Relaxed surfaces of Ru4Os2MgAl2Si7 (P-1)

Miller indices refer to the conventional cell with roughly a = 9.4 Å, b = 6.7 Å, c = 8.0 Å, alpha = 103.2°, beta = 106.4°, gamma = 100.2°. A slab's termination, or an adsorbate's site, needn't be the most stable one. Unless it was free, the lattice is the bulk crystal's, which may come from another functional.

A (10-1) slab (8 Al, 4 Mg, 8 Os, 16 Ru and 28 Si atoms), relaxed in r2SCAN:
64
Lattice="6.6648 0 0 -3.171 9.8562 0 0 0 28.245" pbc="T T F"
Mg 3.201 3.037 7.375
Si 0.381 1.429 7.755
Si 1.284 9.844 8.097
Si 2.108 5.449 8.279
Ru 4.121 6.525 8.56
Si -1.338 4.555 8.668
Ru 0.925 3.562 8.75
Os 2.41 0.837 8.85
Os 5.153 2.183 9.084
Ru 3.255 9.419 9.288
Si -1.113 8.369 9.445
Si 2.131 7.393 9.593
Ru 0.08 6.271 9.779
Al 2.998 2.991 10.101
Si 0.524 1.729 10.381
Al 4.193 0.419 10.677
Al 4.063 5.841 10.843
Si 1.149 4.487 11.037
Al 5.289 3.165 11.4
Si 2.958 8.668 11.579
Ru -1.618 9.79 11.592
Si -0.357 7.683 11.758
Ru 1.887 6.663 12.104
Os 3.138 4.029 12.397
Os -0.673 5.404 12.547
Ru 0.697 2.654 12.749
Si 2.914 1.673 12.995
Ru 0.993 9.423 13.049
Si 6.245 0.653 13.125
Si 3.877 6.097 13.467
Si 1.327 4.81 13.859
Mg -1.68 8.865 14.036
Mg 5.022 3.479 14.209
Si 2.015 7.535 14.386
Si -0.535 6.248 14.777
Si 0.268 1.835 15.12
Ru 2.348 2.922 15.196
Si 3.598 0.815 15.25
Ru 2.644 9.691 15.495
Os 4.014 6.94 15.698
Os 0.203 8.316 15.848
Ru 1.455 5.682 16.141
Si 3.698 4.661 16.487
Ru 4.96 2.554 16.652
Si 0.383 3.676 16.666
Al -1.947 9.18 16.845
Si 2.192 7.858 17.208
Al -0.721 6.503 17.402
Al 2.319 2.069 17.568
Si 5.988 0.759 17.864
Al 0.343 9.353 18.144
Ru 3.261 6.073 18.466
Si 1.211 4.952 18.652
Si 4.454 3.976 18.8
Ru 0.086 2.925 18.957
Os 1.359 0.305 19.161
Os 4.102 1.651 19.395
Ru 2.416 8.782 19.495
Si -1.985 7.789 19.577
Ru -0.779 5.819 19.685
Si 1.234 6.895 19.966
Si 2.058 2.5 20.148
Si 6.132 1.059 20.49
Mg 0.14 9.308 20.87

A (010) slab (8 Al, 4 Mg, 8 Os, 16 Ru and 28 Si atoms), relaxed in r2SCAN:
64
Lattice="7.9886 0 0 -2.6462 8.9894 0 0 0 25.8748" pbc="T T F"
Si 4.011 7.284 7.252
Si 2.728 3.431 7.374
Si 1.309 7.892 7.434
Mg 0.355 1.312 7.461
Al 5.38 2.778 7.469
Os 5.854 0.363 7.794
Os 4.522 5.098 7.786
Al -1.026 5.721 7.752
Ru 3.038 1.04 8.128
Ru 1.559 5.51 8.109
Si -0.697 8.426 9.431
Si 0.603 3.9 9.474
Si 4.723 1.483 9.726
Ru 3.143 3.511 9.73
Si 3.368 5.997 9.718
Si 5.568 4.181 9.833
Ru 1.774 7.92 9.833
Si 4.329 8.688 9.781
Si 1.609 1.765 9.998
Ru 7.116 2.202 9.963
Ru 5.811 6.715 9.961
Si 0.223 6.221 10.084
Ru 0.695 0.291 11.598
Ru -0.794 4.759 11.633
Os 5.61 0.607 11.773
Al 4.086 2.663 11.881
Os 4.272 5.266 11.86
Si 2.787 7.152 11.889
Mg 1.74 4.208 11.982
Al 0.513 8.678 12.003
Si 7.276 2.292 12.378
Si -1.973 6.859 12.363
Si 1.492 1.638 13.497
Si 0.106 6.06 13.512
Al 5.61 4.241 13.872
Mg 4.382 8.711 13.893
Al 4.683 1.267 13.994
Si 3.335 5.767 13.985
Os 1.85 7.653 14.015
Os 3.158 3.323 14.102
Ru -1.073 8.16 14.242
Ru 0.085 3.639 14.277
Si 5.899 6.699 15.791
Ru 1.652 1.729 15.912
Si 7.159 2.165 15.877
Ru 0.311 6.205 15.914
Ru 4.348 5 16.041
Si 0.554 8.738 16.042
Ru 5.625 0.419 16.144
Si 4.045 2.447 16.149
Si 1.793 4.232 16.093
Si 2.754 6.923 16.157
Si 0.176 0.03 16.401
Si -1.17 4.494 16.443
Ru 5.73 2.89 17.747
Ru 4.563 7.409 17.766
Os 2.914 3.567 18.081
Al -0.841 7.199 18.123
Os 1.6 7.821 18.088
Al 3.389 1.152 18.405
Mg 0.424 2.618 18.414
Si 4.813 5.028 18.441
Si 6.041 0.499 18.501
Si 2.111 5.635 18.623

A (20-1) slab (12 Al, 6 Mg, 12 Os, 24 Ru and 42 Si atoms), relaxed in r2SCAN:
96
Lattice="6.6648 0 0 -1.348 15.1743 0 0 0 26.7492" pbc="T T F"
Si -0.455 6.088 7.445
Al 2.302 13.836 7.395
Ru 4.907 1.996 7.508
Ru 1.061 9.726 7.482
Si 2.17 7.547 7.639
Si 2.852 11.029 7.574
Si 0.28 3.134 7.653
Si 4.779 15.028 7.654
Mg 4.989 9.013 7.854
Al 2.438 1.197 7.987
Si 3.764 4.059 8.027
Si -0.079 11.723 8.089
Ru 1.504 5.063 8.278
Ru 4.304 12.618 8.347
Os 4.144 6.424 8.461
Os 0.133 14.091 8.595
Os 0.305 7.503 9.31
Os 4.342 0.008 9.487
Ru 0.227 1.359 9.542
Ru 2.778 8.882 9.623
Si 4.593 2.405 9.788
Si 0.545 9.889 9.794
Al 5.95 5.231 9.912
Si 1.252 3.404 9.959
Si 3.906 10.856 9.965
Mg 1.975 12.732 9.996
Si 2.322 6.551 10.253
Si 4.986 14.081 10.294
Si 2.184 0.237 10.516
Ru 3.344 4.38 10.526
Al 4.857 7.893 10.505
Ru -0.683 11.821 10.64
Ru 5.968 3.388 11.654
Al 0.43 7.27 11.807
Ru 1.924 10.837 11.777
Si 3.099 14.875 11.827
Si 0.33 1.112 11.993
Si 2.957 8.632 12.05
Si 1.405 4.31 12.209
Si 4.039 11.804 12.206
Mg 3.31 2.437 12.291
Al -0.685 9.969 12.399
Si 0.672 12.798 12.54
Si 4.741 5.3 12.556
Ru 2.528 6.259 12.81
Ru 5.094 13.843 12.755
Os 0.979 15.165 12.908
Os 4.972 7.679 13.058
Os 5.187 1.116 13.691
Os 1.167 8.804 13.842
Ru 0.966 2.535 13.939
Ru 3.716 10.126 13.994
Si 5.417 3.495 14.193
Si 1.474 11.171 14.21
Al 2.831 14 14.35
Si 2.089 4.485 14.54
Mg 0.184 6.358 14.458
Si 4.771 12.165 14.543
Si 0.536 0.162 14.699
Si 3.164 7.683 14.756
Al 3.064 1.525 14.943
Si 5.712 9.094 14.923
Ru 0.222 13.132 14.972
Ru 4.19 5.407 15.095
Ru 2.828 12.148 16.109
Al 5.302 0.901 16.244
Ru 0.149 4.415 16.223
Si 1.309 8.558 16.233
Si 1.172 2.243 16.496
Si 3.825 9.888 16.456
Al 4.209 3.564 16.838
Si 2.242 5.391 16.79
Mg 0.171 11.237 16.753
Si 4.905 13.113 16.784
Si 5.566 6.39 16.962
Si 1.601 14.08 16.955
Ru -0.633 15.087 17.126
Ru 3.267 7.435 17.207
Os 5.816 8.786 17.262
Os 3.189 1.292 17.439
Os 2.013 9.878 18.154
Os 6.015 2.37 18.288
Ru 4.506 11.351 18.402
Ru 1.989 3.732 18.472
Si -0.27 4.736 18.722
Si 2.225 12.246 18.661
Al 1.055 7.597 18.762
Mg 3.822 14.956 18.896
Si 1.323 1.248 19.11
Si 3.214 5.661 19.096
Si 4.032 8.941 19.095
Ru 5.251 6.799 19.241
Si -0.706 12.94 19.176
Si 3.949 2.707 19.304
Ru 1.085 14.243 19.267
Al -0.156 10.133 19.354

A (1-10) slab (8 Al, 4 Mg, 8 Os, 16 Ru and 28 Si atoms), relaxed in r2SCAN with the first 28 atoms held:
64
Lattice="7.9886 0 0 3.8216 9.6226 0 0 0 25.7206" pbc="T T F"
Si 5.546 7.319 10.634
Si 2.202 1.321 10.711
Mg 8.529 3.669 10.669
Ru 3.147 6.602 10.834
Ru 3.064 3.572 11.312
Os 4.274 9.413 11.346
Os 6.016 3.01 11.446
Ru 7.225 8.851 11.481
Ru 7.142 5.82 11.959
Si 4.265 1.479 12.081
Mg 9.749 8.754 12.123
Si 4.743 5.104 12.158
Si 9.644 5.547 12.256
Si 7.522 1.581 12.657
Al 4.046 7.407 13.064
Si 2.053 3.521 13.445
Si 6.938 3.905 13.544
Al 1.755 0.286 13.55
Si 7.264 7.501 13.709
Ru 4.469 3.183 13.871
Ru 4.208 0.149 14.229
Os 5.594 5.829 14.333
Os 11.163 9.394 14.313
Ru 8.728 5.452 14.417
Ru 8.466 2.418 14.775
Si 9.493 7.723 14.937
Si 5.998 1.696 15.102
Al 3.192 5.314 15.096
Al 5.715 4.646 7.272
Si 3.554 0.935 7.703
Al 7.047 7.233 7.751
Si 8.387 1.08 7.967
Si 8.75 4.745 8.048
Ru 5.956 0.497 8.146
Ru 9.496 6.944 8.423
Os 7.175 3.071 8.485
Os 4.751 6.545 8.475
Ru 2.209 2.647 8.666
Si 3.062 4.92 9.004
Ru 5.82 9.226 8.96
Si 3.388 8.505 9.119
Al 4.737 2.621 9.162
Si 8.225 8.91 9.293
Al 6.223 5.018 9.773
Si 6.876 1.196 10.175
Si 8.639 6.88 10.526
Si 2.895 2.04 15.19
Al 4.899 7.895 15.512
Si 5.374 4.002 15.945
Si 3.351 0.087 16.532
Si 8.166 0.473 16.642
Si 8.655 4.11 16.609
Mg 6.977 6.292 16.642
Ru 9.619 9.392 16.698
Ru 9.598 6.353 17.038
Os 6.872 2.618 17.132
Ru 1.951 2.03 17.256
Os 4.402 5.808 17.251
Si 2.803 4.154 17.732
Ru 5.629 8.489 17.715
Si 3.261 7.938 17.78
Si 8.166 8.085 18.053
Mg 4.528 1.704 18.274
Si 5.803 4.262 18.338

A (100) slab (8 Al, 4 Mg, 8 Os, 16 Ru and 28 Si atoms), relaxed in r2SCAN:
64
Lattice="6.6648 0 0 -1.8231 7.7778 0 0 0 31.3321" pbc="T T F"
Si 3.021 4.877 6.993
Si 0.479 6.813 7.303
Ru 5.1 5.729 7.627
Si 5.532 3.456 7.969
Si 6.272 0.386 8.383
Os 2.498 6.727 8.438
Mg 3.259 1.382 8.685
Al 0.754 4.892 8.966
Ru 3.337 3.926 9.093
Ru 0.629 2.405 9.378
Os -0.327 7.212 9.717
Si 4.343 5.874 10.012
Si 5.176 2.837 10.283
Ru 5.719 0.427 10.773
Al 1.785 6.924 10.935
Si 1.957 3.525 11.149
Si 1.283 1.106 11.477
Al -0.417 5.605 11.67
Ru 4.16 4.187 11.951
Si 4.562 1.737 12.296
Si 3.711 6.559 12.637
Os 1.7 5.212 12.928
Ru 2.484 2.182 13.32
Mg -0.173 3.321 13.268
Ru -0.112 0.74 13.69
Al 0.691 7.442 13.732
Os -1.154 5.681 14.238
Si 3.516 4.252 14.331
Si 4.463 1.298 14.636
Ru 2.941 6.666 15.12
Si 0.955 5.223 15.273
Si 1.145 1.933 15.441
Si -1.468 7.404 15.891
Si 5.387 4.114 16.059
Ru 3.401 2.67 16.212
Si 3.702 0.261 16.696
Si 2.826 5.085 17.001
Os 0.832 3.656 17.094
Ru 1.612 0.819 17.642
Al 5.651 1.895 17.6
Ru 3.858 7.155 18.012
Mg -0.15 6.015 18.064
Os 4.642 4.124 18.404
Si 2.631 2.778 18.695
Si 1.78 7.6 19.036
Ru 2.182 5.149 19.381
Al 0.094 3.732 19.662
Si 0.217 0.453 19.855
Si 4.385 5.811 20.184
Al 4.557 2.412 20.397
Ru 2.446 1.132 20.559
Si 1.166 6.499 21.049
Si 1.999 3.463 21.32
Os 0.004 2.125 21.615
Ru -0.951 6.932 21.954
Ru 3.005 5.411 22.239
Al 5.588 4.445 22.366
Mg 4.906 0.177 22.647
Si 1.893 1.173 22.949
Os 3.844 2.61 22.895
Si 0.81 5.881 23.363
Ru 1.242 3.607 23.705
Si 5.863 2.524 24.029
Si 3.321 4.46 24.339

A (10-1) slab (12 Al, 6 Mg, 12 Os, 24 Ru and 42 Si atoms), relaxed in r2SCAN with the first 40 atoms held:
96
Lattice="6.6648 0 0 -3.171 9.8562 0 0 0 35.095" pbc="T T F"
Si 6.228 0.675 13.132
Si 3.887 6.103 13.446
Si 1.343 4.806 13.849
Mg -1.68 8.886 14.06
Mg 5.021 3.458 14.185
Si 1.999 7.538 14.396
Si -0.546 6.241 14.799
Si 0.284 1.813 15.113
Ru 2.352 2.926 15.194
Si 3.588 0.811 15.277
Ru 2.632 9.692 15.484
Os 4.006 6.953 15.691
Os 0.19 8.314 15.899
Ru 1.451 5.7 16.141
Si 3.692 4.679 16.426
Ru 4.969 2.558 16.63
Si 0.387 3.669 16.603
Al -1.941 9.231 16.841
Si 2.21 7.927 17.221
Al -0.812 6.558 17.489
Al 2.33 2.102 17.606
Si 5.973 0.734 17.874
Al 0.289 9.286 18.254
Si 1.132 4.991 18.492
Ru 3.215 6.103 18.465
Si 4.491 3.982 18.669
Ru 0.067 2.96 18.954
Os 1.329 0.347 19.196
Os 4.177 1.707 19.404
Ru 2.38 8.825 19.611
Si -2.07 7.85 19.818
Ru -0.833 5.734 19.901
Si 1.234 6.847 19.982
Si 2.064 2.419 20.296
Si 6.185 1.122 20.699
Mg 3.162 5.202 20.91
Mg 0.027 9.63 21.035
Si 0.175 3.854 21.246
Si 4.296 2.557 21.65
Si 1.955 7.985 21.963
Mg 3.203 3.035 7.372
Si 0.384 1.426 7.753
Si 1.286 9.84 8.1
Si 2.111 5.45 8.277
Ru 4.123 6.528 8.559
Ru 0.93 3.562 8.749
Si -1.333 4.556 8.662
Os 2.412 0.835 8.85
Os 5.157 2.182 9.08
Ru 3.256 9.419 9.296
Si -1.112 8.369 9.452
Si 2.134 7.391 9.6
Ru 0.081 6.271 9.783
Al 3.003 2.988 10.098
Si 0.53 1.726 10.38
Al 4.198 0.418 10.679
Al 4.071 5.836 10.836
Si 1.156 4.488 11.032
Al 5.301 3.176 11.384
Si 2.963 8.671 11.591
Ru -1.615 9.789 11.599
Si -0.358 7.683 11.767
Ru 1.89 6.662 12.106
Os 3.145 4.026 12.389
Os -0.664 5.402 12.553
Ru 0.704 2.654 12.745
Si 2.918 1.669 12.994
Ru 0.989 9.421 13.057
Ru -2.642 9.096 22.038
Si -1.399 6.992 22.101
Ru 0.814 6.007 22.35
Os 2.183 3.259 22.542
Os 5.038 4.634 22.706
Ru -0.372 1.998 22.989
Si 1.876 0.978 23.328
Ru -0.038 8.727 23.496
Si 2.049 9.846 23.504
Al 2.882 5.484 23.711
Si 0.362 4.173 24.063
Al 4.112 2.825 24.259
Al 3.985 8.242 24.416
Si 0.989 6.935 24.715
Al -1.485 5.673 24.997
Ru 1.437 2.39 25.312
Si 6.049 1.27 25.495
Si 2.63 0.292 25.643
Ru 1.756 9.098 25.799
Os 3.026 6.479 26.015
Os -0.894 7.825 26.245
Ru 0.588 5.098 26.346
Si 2.852 4.104 26.433
Ru 4.06 2.132 26.536
Si -0.593 3.21 26.818
Si 3.726 8.677 26.995
Si 1.134 7.235 27.342
Mg -1.685 5.625 27.723
